Relaxed structures from a DFT study of one H2 molecule in amorphous Al2SiO5

They can include metastable forms, forms that only their symmetry keeps from distorting, and reference structures, such as a clean host or a free molecule. Many lattices were held, and may come from another functional. Learned potentials proposed many of the starting structures, and made any amorphous part.

A cell of the film with one added H2 (28 Al, 2 H, 70 O and 14 Si atoms), relaxed in r2SCAN+rVV10:
114
Lattice="11.0109 -0.311 -0.2286 -0.3067 11.0118 0.2055 -0.2306 0.2105 10.8225" pbc="T T T"
Si 9.356 2.618 0.057
O 7.954 6.252 0.066
O 1.311 3.644 0.322
O 9.73 4.288 0.309
O 7.811 2.188 0.375
O 1.597 0.856 0.622
Al 2.617 6.565 0.582
O 0.924 9.418 0.734
Al 0.02 7.923 0.76
O 10.357 1.85 0.986
O 5.508 1.013 1.136
Al 4.1 9.54 1.17
Al 0.35 4.8 1.327
O 0.968 6.442 1.301
O 3.595 7.862 1.252
O 3.431 5.241 1.455
Si 7.143 1.329 1.582
O 6.13 6.619 1.619
Al 1.095 2.275 1.653
O 9.728 7.577 1.705
O 7.388 10.797 1.746
Al 8.014 6.785 1.856
Si 1.293 10.524 1.928
O 3.006 2.564 2.11
O 3.023 10.631 2.091
Al 4.12 1.203 2.279
O 5.413 9.106 2.302
Si 3.697 4.046 2.511
Al 4.805 7.361 2.487
O 5.241 3.692 2.683
O 0.725 3.866 2.737
Si 6.88 9.677 2.8
O 1.049 0.813 2.873
O 7.837 8.371 2.878
O 7.27 2.019 2.991
O 8.275 5.579 3.094
Al 9.665 8.628 3.171
O 0.936 9.372 3.151
O 9.576 10.289 3.636
Si 10.855 0.473 3.841
O 4.921 1.121 3.803
O 10.244 1.932 3.942
Al 6.099 2.874 3.985
O 3.092 4.397 4.01
O 4.1 7.058 3.993
O 6.612 10.299 4.234
Al 0.209 3.641 4.412
Si 8.515 4.963 4.529
O 10.356 7.787 4.55
Al 1.098 8.433 4.575
Si 5.627 -0.044 4.747
O 10.174 4.692 4.679
Al 2.996 6.007 4.749
O 1.4 6.71 4.806
O 7.406 3.878 4.988
H 6.079 7.572 5.049
H 6.665 7.985 5.253
O 4.249 9.831 5.278
O 5.07 3.27 5.417
O 0.598 0.59 5.538
Al 10.684 6.303 5.508
O 1.428 3.382 5.689
Al 3.327 3.549 5.819
O 8.65 6.085 5.778
O 6.251 0.827 5.909
O 1.682 9.207 6.078
O 3.447 5.38 6.341
Al 6.256 3.767 6.635
Al 3.408 9.092 6.563
O 3.067 2.007 6.82
O 10.184 2.209 6.814
O 6.305 5.642 6.816
Al 0.946 2.094 6.905
Al 0.484 10.281 6.912
Si 7.79 6.275 7.181
O 0.174 7.126 7.273
O 7.408 2.622 7.429
Al 4.637 6.053 7.513
O 10.009 9.664 7.49
Al 6.651 0.711 7.562
O 4.206 7.84 7.582
O 7.621 7.78 7.571
O 1.585 0.413 7.833
Si 8.96 2.172 7.816
Si 3.436 0.863 7.936
O 4.894 3.996 7.85
O 3.444 10.24 7.914
O 8.476 0.555 7.988
O 6.092 10.014 8.216
O 5.133 1.238 8.389
O 8.401 5.368 8.355
O 1.098 2.643 8.755
Si 9.324 10.393 8.756
Al 0.569 6.866 8.902
Al 7.139 8.773 8.863
Al 4.635 9.291 8.968
O 0.256 5.154 9.1
O 9.272 2.768 9.28
O 2.827 4.495 9.299
O 10.608 0.267 9.394
Si 4.409 4.164 9.379
O 3.055 1.165 9.536
Si 1.293 4.039 9.525
O 5.021 5.71 9.546
Al 1.247 1.03 9.649
O 8.473 9.417 9.694
O 10.256 7.075 9.833
O 2.03 7.252 9.781
O 5.781 8.162 9.839
Al 9.04 5.788 9.903
Al 4.736 1.281 10.165
O 4.834 3.054 10.395
O 4.361 10.335 10.452
Al 5.977 6.657 10.682

A cell of the film with one added H2 (28 Al, 2 H, 70 O and 14 Si atoms), relaxed in r2SCAN+rVV10:
114
Lattice="11.0109 -0.311 -0.2286 -0.3067 11.0118 0.2055 -0.2306 0.2105 10.8225" pbc="T T T"
Al 6.233 6.498 -0.009
Si 9.337 2.654 0.06
O 7.983 6.296 0.109
O 1.322 3.622 0.289
O 9.741 4.316 0.276
O 7.797 2.23 0.41
Al 2.716 6.511 0.549
O 1.554 0.832 0.607
Al 0.096 7.885 0.749
O 1.037 9.365 0.708
H 9.815 10.039 0.826
O 10.345 1.875 0.974
O 5.496 1.013 1.143
Al 4.097 9.513 1.195
Al 0.381 4.798 1.289
O 1.036 6.42 1.26
O 3.657 7.815 1.288
H 9.654 10.508 1.386
O 3.374 5.19 1.53
O 7.682 -0.184 1.572
Si 7.121 1.355 1.603
Al 1.087 2.266 1.637
O 6.218 6.698 1.739
O 9.805 7.555 1.709
Al 8.094 6.808 1.896
Si 1.281 10.514 1.9
O 2.998 2.515 2.105
O 3.008 10.612 2.108
Al 4.126 1.175 2.3
O 5.421 9.139 2.348
Si 3.687 3.986 2.525
Al 4.857 7.385 2.568
O 5.226 3.637 2.745
O 0.731 3.863 2.709
Si 6.913 9.687 2.827
O 1.031 0.811 2.864
O 7.911 8.411 2.87
O 7.255 2.011 3.029
O 8.319 5.552 3.09
Al 9.752 8.677 3.14
O 0.845 9.376 3.126
O 9.564 10.302 3.728
O 4.919 1.104 3.832
Si 10.852 0.494 3.852
O 10.232 1.949 3.929
O 3.075 4.324 4.022
Al 6.095 2.843 4.061
O 4.152 7.025 4.064
O 6.639 10.259 4.281
Al 0.217 3.642 4.384
Si 8.546 4.942 4.524
O 10.369 7.793 4.544
Al 1.097 8.425 4.547
O 10.203 4.682 4.682
Al 2.977 5.964 4.696
Si 5.652 -0.061 4.762
O 1.408 6.706 4.752
O 7.429 3.873 5.012
O 4.269 9.822 5.289
O 0.619 0.628 5.538
O 5.076 3.283 5.523
Al 10.687 6.311 5.5
O 1.404 3.354 5.679
Al 3.282 3.506 5.779
O 8.706 6.091 5.754
O 6.276 0.846 5.899
O 1.687 9.221 6.029
O 3.388 5.314 6.29
Al 3.399 9.081 6.547
O 6.317 5.758 6.579
Al 6.295 3.854 6.674
O 3.062 2.011 6.84
O 10.149 2.204 6.812
Al 0.909 2.082 6.896
Al 0.476 10.277 6.869
Si 7.769 6.377 7.081
Al 4.639 6.071 7.256
O 0.222 7.132 7.255
O 7.579 7.901 7.374
O 9.98 9.681 7.409
O 7.381 2.649 7.457
O 4.197 7.798 7.514
Al 6.618 0.721 7.564
O 1.577 0.386 7.812
Si 8.932 2.174 7.822
Si 3.403 0.835 7.935
O 3.421 10.201 7.923
O 8.443 0.559 7.986
O 5.084 4.4 8.032
O 6.048 10.025 8.217
O 8.284 5.514 8.342
O 5.093 1.235 8.373
O 1.065 2.603 8.744
Si 9.297 10.373 8.691
Al 7.11 8.758 8.771
Al 0.608 6.845 8.888
Al 4.618 9.27 8.982
O 0.259 5.134 9.058
O 2.818 4.443 9.207
O 9.242 2.778 9.281
O 10.589 0.21 9.359
O 3.026 1.094 9.542
Si 1.292 4.013 9.488
Si 4.4 4.278 9.526
Al 1.222 0.992 9.632
O 8.455 9.367 9.608
O 10.29 7.07 9.813
O 2.073 7.23 9.764
O 5.788 8.089 9.757
Al 9.018 5.838 9.889
Al 4.705 1.256 10.16
O 4.816 5.675 10.197
O 4.785 3 10.347
O 4.369 10.3 10.472

A cell of the film with one added H2 (28 Al, 2 H, 70 O and 14 Si atoms), relaxed in r2SCAN+rVV10:
114
Lattice="11.0109 -0.311 -0.2286 -0.3067 11.0118 0.2055 -0.2306 0.2105 10.8225" pbc="T T T"
Si 9.361 2.61 0.034
O 7.996 6.333 0.046
O 7.832 2.11 0.335
O 1.319 3.655 0.322
O 9.711 4.29 0.291
H 6.811 4.252 0.489
O 1.589 0.862 0.622
Al 2.617 6.565 0.606
O 0.945 9.422 0.738
Al 0.028 7.937 0.766
O 10.365 1.866 0.978
O 5.521 1.005 1.129
H 6.383 4.358 1.095
Al 4.097 9.532 1.191
Al 0.335 4.798 1.321
O 0.959 6.442 1.308
O 3.587 7.858 1.303
O 3.437 5.234 1.464
Si 7.158 1.3 1.573
O 6.151 6.657 1.615
Al 1.099 2.281 1.653
O 9.734 7.619 1.711
Al 8.032 6.81 1.847
O 7.398 10.769 1.786
Si 1.301 10.534 1.931
O 2.999 2.558 2.123
O 3.03 10.65 2.092
Al 4.139 1.214 2.278
O 5.411 9.115 2.33
Si 3.679 4.041 2.526
Al 4.829 7.365 2.512
O 5.222 3.667 2.697
O 0.725 3.873 2.735
Si 6.881 9.659 2.843
O 1.044 0.821 2.871
O 7.833 8.349 2.934
O 7.281 2.034 2.961
O 8.298 5.572 3.064
Al 9.66 8.633 3.195
O 0.959 9.386 3.157
O 9.576 10.294 3.65
Si 10.856 0.481 3.842
O 4.951 1.109 3.797
O 10.243 1.94 3.939
Al 6.106 2.853 3.988
O 3.088 4.404 4.021
O 4.187 7.033 4.039
O 6.617 10.26 4.286
Al 0.215 3.645 4.412
Si 8.521 4.97 4.51
O 10.376 7.786 4.553
Al 1.113 8.442 4.573
O 10.182 4.7 4.679
Si 5.626 -0.058 4.765
Al 3.031 6.015 4.764
O 1.435 6.724 4.801
O 7.41 3.882 4.97
O 4.233 9.831 5.284
O 5.07 3.264 5.413
O 0.604 0.598 5.535
Al 10.706 6.303 5.506
O 1.428 3.381 5.693
Al 3.329 3.548 5.831
O 8.64 6.1 5.751
O 6.24 0.828 5.921
O 1.677 9.211 6.084
O 3.446 5.371 6.357
Al 6.258 3.775 6.624
Al 3.399 9.088 6.572
O 3.064 2.005 6.829
O 10.183 2.199 6.803
O 6.293 5.654 6.788
Al 0.945 2.09 6.904
Al 0.476 10.284 6.905
Si 7.772 6.306 7.146
O 0.195 7.113 7.274
O 7.409 2.631 7.419
Al 4.638 6.056 7.521
O 7.574 7.819 7.497
O 9.998 9.667 7.473
Al 6.639 0.706 7.575
O 4.195 7.836 7.584
O 1.573 0.413 7.829
Si 8.956 2.169 7.802
O 4.907 3.983 7.846
Si 3.424 0.852 7.94
O 3.433 10.231 7.925
O 8.466 0.556 7.987
O 6.075 10.015 8.235
O 8.387 5.426 8.342
O 5.12 1.231 8.398
Si 9.311 10.385 8.744
O 1.086 2.639 8.761
Al 7.123 8.757 8.847
Al 0.592 6.869 8.908
Al 4.623 9.273 8.98
O 0.243 5.162 9.114
O 9.279 2.779 9.258
O 2.813 4.5 9.259
O 10.595 0.25 9.393
Si 4.39 4.153 9.363
O 3.039 1.133 9.54
Si 1.285 4.042 9.522
O 5.014 5.699 9.532
Al 1.232 1.023 9.65
O 8.463 9.398 9.671
O 10.282 7.096 9.829
O 2.05 7.246 9.799
O 5.774 8.129 9.825
Al 9.056 5.817 9.886
Al 4.718 1.259 10.168
O 4.762 3.031 10.388
O 4.354 10.314 10.466
Al 6 6.622 10.681

A cell of the film with one added H2 (28 Al, 2 H, 70 O and 14 Si atoms), relaxed in r2SCAN+rVV10:
114
Lattice="11.0109 -0.311 -0.2286 -0.3067 11.0118 0.2055 -0.2306 0.2105 10.8225" pbc="T T T"
Si 9.36 2.623 0.067
O 7.956 6.239 0.055
O 1.323 3.659 0.324
O 9.73 4.293 0.313
O 7.826 2.17 0.401
O 1.608 0.86 0.623
Al 2.608 6.565 0.583
O 0.911 9.424 0.74
Al 0.008 7.929 0.761
O 10.375 1.857 0.983
O 5.524 1.014 1.135
Al 4.103 9.53 1.161
Al 0.349 4.803 1.33
O 0.959 6.45 1.305
O 3.586 7.858 1.255
O 3.436 5.253 1.466
Si 7.153 1.308 1.602
O 6.13 6.611 1.602
Al 1.112 2.28 1.651
O 9.706 7.588 1.699
Al 8.006 6.766 1.846
O 7.39 10.773 1.79
Si 1.312 10.524 1.931
O 3.015 2.573 2.101
O 3.043 10.642 2.063
Al 4.127 1.21 2.264
O 5.41 9.084 2.286
Si 3.703 4.05 2.514
Al 4.803 7.341 2.48
O 5.248 3.688 2.681
O 0.736 3.872 2.737
Si 6.858 9.648 2.826
O 1.079 0.819 2.873
O 7.809 8.334 2.927
O 7.271 1.993 3.016
O 8.291 5.551 3.069
Al 9.627 8.604 3.179
O 1.026 9.375 3.156
O 9.619 10.276 3.577
Si 10.877 0.464 3.827
O 4.907 1.117 3.796
O 10.261 1.924 3.925
Al 6.094 2.866 3.987
O 3.097 4.4 4.013
O 4.167 7.036 4.014
O 6.552 10.241 4.263
Al 0.218 3.636 4.408
Si 8.521 4.958 4.515
O 10.371 7.782 4.535
Al 1.113 8.445 4.578
O 10.181 4.687 4.68
Si 5.576 -0.058 4.754
Al 3.024 6.013 4.753
O 1.427 6.721 4.809
O 7.41 3.877 4.982
H 8.694 0.61 5.344
O 4.182 9.829 5.268
O 5.07 3.275 5.415
O 0.602 0.583 5.533
Al 10.701 6.3 5.496
H 8.816 -0.077 5.598
O 1.427 3.377 5.691
O 8.642 6.1 5.742
Al 3.326 3.551 5.818
O 6.18 0.818 5.921
O 1.656 9.197 6.109
O 3.444 5.375 6.348
Al 6.263 3.783 6.623
Al 3.382 9.092 6.579
O 3.07 2.017 6.831
O 10.185 2.209 6.833
O 6.297 5.669 6.78
Al 0.947 2.097 6.914
Al 0.472 10.289 6.923
Si 7.782 6.306 7.142
O 0.156 7.115 7.271
O 7.411 2.62 7.406
Al 4.638 6.06 7.509
O 7.602 7.82 7.498
O 9.995 9.688 7.503
Al 6.647 0.721 7.561
O 4.198 7.845 7.585
O 1.579 0.422 7.837
Si 8.956 2.179 7.831
Si 3.444 0.871 7.941
O 4.919 4.005 7.851
O 3.444 10.249 7.92
O 8.461 0.574 8.054
O 6.093 10.023 8.208
O 8.389 5.411 8.33
O 5.136 1.246 8.399
O 1.096 2.644 8.764
Al 7.144 8.775 8.831
Si 9.317 10.404 8.782
Al 0.564 6.866 8.9
Al 4.643 9.296 8.963
O 0.25 5.154 9.103
O 9.253 2.802 9.286
O 2.83 4.492 9.282
O 10.607 0.271 9.417
Si 4.413 4.167 9.373
O 3.059 1.166 9.541
Si 1.296 4.045 9.526
O 5.014 5.717 9.539
Al 1.249 1.032 9.654
O 8.469 9.399 9.693
O 10.254 7.076 9.831
O 2.025 7.246 9.78
O 5.795 8.158 9.816
Al 9.043 5.782 9.888
Al 4.742 1.284 10.17
O 4.832 3.06 10.397
O 4.371 10.332 10.448
Al 5.983 6.658 10.666

A cell of the film with one added H2 (28 Al, 2 H, 70 O and 14 Si atoms), relaxed in r2SCAN+rVV10:
114
Lattice="11.0109 -0.311 -0.2286 -0.3067 11.0118 0.2055 -0.2306 0.2105 10.8225" pbc="T T T"
Si 9.395 2.642 0.063
O 8.015 6.285 0.138
O 1.343 3.664 0.311
O 9.783 4.306 0.286
O 7.852 2.215 0.405
Al 2.757 6.537 0.514
O 1.623 0.861 0.619
Al 0.1 7.932 0.73
O 1 9.428 0.718
O 10.396 1.857 0.979
O 5.554 1.005 1.139
O 1.087 6.468 1.21
Al 4.155 9.536 1.188
O 3.689 7.846 1.26
Al 0.411 4.837 1.353
O 3.425 5.229 1.528
Si 7.183 1.342 1.601
Al 1.137 2.286 1.64
O 6.224 6.71 1.732
O 9.794 7.632 1.684
O 7.438 10.811 1.781
Al 8.08 6.828 1.915
Si 1.333 10.535 1.919
O 3.066 2.539 2.089
O 3.062 10.626 2.098
Al 4.177 1.19 2.285
O 5.454 9.147 2.356
Si 3.739 4.013 2.519
H 10.166 5.31 2.494
H 10.786 5.727 2.535
Al 4.859 7.397 2.559
O 5.281 3.679 2.746
O 0.806 3.822 2.73
Si 6.944 9.692 2.841
O 1.091 0.82 2.871
O 7.912 8.395 2.928
O 7.292 2.015 3.022
O 8.287 5.585 3.144
O 0.936 9.377 3.14
Al 9.751 8.667 3.157
O 9.606 10.312 3.639
Si 10.891 0.488 3.832
O 4.956 1.125 3.828
O 10.257 1.936 3.929
O 3.118 4.339 4.018
Al 6.125 2.845 4.055
O 4.141 7.061 4.058
O 6.669 10.283 4.287
Al 0.244 3.623 4.398
O 10.394 7.783 4.537
Si 8.551 4.942 4.564
Al 1.132 8.422 4.557
O 10.206 4.657 4.711
Al 2.997 5.971 4.699
O 1.412 6.688 4.749
Si 5.68 -0.041 4.766
O 7.449 3.86 5.034
O 4.294 9.844 5.292
O 0.629 0.6 5.53
O 5.102 3.286 5.517
Al 10.706 6.304 5.513
O 1.438 3.349 5.684
Al 3.315 3.511 5.776
O 8.732 6.086 5.788
O 6.305 0.863 5.904
O 1.716 9.209 6.046
O 3.413 5.325 6.291
Al 3.433 9.086 6.548
O 6.344 5.752 6.61
Al 6.315 3.839 6.682
O 3.098 2.017 6.841
O 10.189 2.201 6.817
Al 0.948 2.083 6.914
Al 0.507 10.275 6.886
Si 7.795 6.37 7.117
Al 4.661 6.068 7.275
O 0.241 7.147 7.255
O 7.624 7.896 7.405
O 7.42 2.647 7.468
O 4.236 7.804 7.516
O 10.025 9.679 7.455
Al 6.66 0.726 7.567
O 1.606 0.404 7.813
Si 8.973 2.173 7.829
Si 3.443 0.842 7.935
O 3.455 10.209 7.923
O 8.484 0.56 7.999
O 5.087 4.367 8.02
O 6.087 10.028 8.21
O 5.134 1.244 8.372
O 8.304 5.5 8.374
Si 9.339 10.383 8.734
O 1.105 2.618 8.764
Al 7.153 8.773 8.788
Al 0.633 6.86 8.887
Al 4.656 9.272 8.976
O 0.289 5.149 9.051
O 2.843 4.464 9.239
O 9.294 2.783 9.282
O 10.626 0.233 9.392
O 3.068 1.096 9.541
Si 1.314 4.032 9.51
Si 4.427 4.272 9.525
O 8.485 9.384 9.645
Al 1.263 1.008 9.651
O 2.115 7.262 9.728
O 10.307 7.082 9.808
O 5.829 8.102 9.767
Al 9.054 5.828 9.911
Al 4.75 1.26 10.158
O 4.868 5.683 10.153
O 4.818 3.004 10.359
O 4.42 10.313 10.461
Al 6.037 6.711 10.808

A cell of the film with one added H2 (28 Al, 2 H, 70 O and 14 Si atoms), relaxed in r2SCAN+rVV10:
114
Lattice="11.0109 -0.311 -0.2286 -0.3067 11.0118 0.2055 -0.2306 0.2105 10.8225" pbc="T T T"
Si 9.309 2.608 0.059
O 7.975 6.238 0.063
O 1.296 3.6 0.278
O 9.717 4.273 0.262
O 7.77 2.174 0.409
O 1.523 0.816 0.59
Al 2.68 6.468 0.552
Al 0.048 7.871 0.705
O 0.967 9.364 0.668
O 10.321 1.832 0.968
O 5.464 0.95 1.137
O 0.99 6.404 1.246
Al 4.08 9.461 1.204
Al 0.348 4.773 1.28
O 3.628 7.764 1.3
O 3.335 5.153 1.547
Si 7.099 1.282 1.593
Al 1.06 2.245 1.625
O 6.224 6.641 1.69
O 9.754 7.56 1.656
O 7.349 10.751 1.751
Al 8.083 6.763 1.861
Si 1.222 10.501 1.866
O 2.98 2.469 2.082
O 2.958 10.563 2.095
Al 4.099 1.125 2.297
O 5.395 9.068 2.363
Si 3.665 3.934 2.521
Al 4.868 7.291 2.532
O 5.206 3.591 2.739
O 0.707 3.834 2.697
Si 6.9 9.624 2.826
O 1.002 0.798 2.853
O 7.881 8.338 2.887
O 7.216 1.934 3.022
O 8.334 5.501 3.048
Al 9.738 8.647 3.116
O 0.701 9.378 3.072
O 9.488 10.296 3.617
Si 10.785 0.465 3.806
O 4.873 1.033 3.836
H 2.806 9.069 3.769
O 10.186 1.929 3.909
H 3.029 8.348 3.873
O 3.039 4.239 4.02
O 4.222 6.851 4.037
Al 6.091 2.809 4.055
O 6.618 10.215 4.271
Al 0.196 3.602 4.373
Si 8.543 4.914 4.498
O 10.38 7.774 4.518
Al 1.119 8.42 4.483
O 10.202 4.659 4.673
Al 2.967 5.882 4.683
O 1.424 6.688 4.718
O 7.424 3.843 4.988
Si 5.345 10.917 4.98
O 4.298 9.789 5.383
O 0.521 0.564 5.507
O 5.063 3.241 5.514
Al 10.699 6.295 5.467
O 1.37 3.286 5.674
O 8.685 6.077 5.712
Al 3.259 3.433 5.772
O 6.299 0.834 5.881
O 1.647 9.207 6.014
O 3.356 5.246 6.283
O 6.292 5.72 6.556
Al 3.343 9.041 6.573
Al 6.275 3.822 6.666
O 3.056 1.944 6.817
O 10.096 2.156 6.806
Al 0.842 2.026 6.883
Al 0.411 10.229 6.85
Si 7.749 6.343 7.043
Al 4.609 6.024 7.234
O 0.228 7.096 7.23
O 7.556 7.864 7.349
O 9.933 9.641 7.431
O 7.345 2.619 7.462
O 4.144 7.737 7.503
Al 6.582 0.675 7.557
O 1.518 0.359 7.782
Si 8.887 2.134 7.825
Si 3.363 0.781 7.927
O 8.397 0.521 8.004
O 5.068 4.372 8.032
O 3.354 10.139 7.959
O 6.002 9.974 8.197
O 8.274 5.47 8.295
O 5.054 1.172 8.366
O 1.026 2.564 8.731
Al 7.076 8.711 8.746
Si 9.251 10.333 8.716
Al 0.596 6.808 8.867
O 0.228 5.099 9.041
Al 4.583 9.218 8.984
O 2.787 4.393 9.185
O 9.21 2.746 9.278
O 10.542 0.175 9.38
O 2.982 1.037 9.531
Si 1.259 3.974 9.473
Si 4.368 4.227 9.517
Al 1.176 0.954 9.616
O 8.4 9.323 9.617
O 5.755 8.022 9.723
Al 9.012 5.78 9.845
O 10.268 7.034 9.774
O 2.052 7.186 9.763
Al 4.664 1.196 10.153
O 4.777 5.61 10.221
O 4.747 2.94 10.328
O 4.342 10.243 10.476
Al 5.998 6.64 10.769
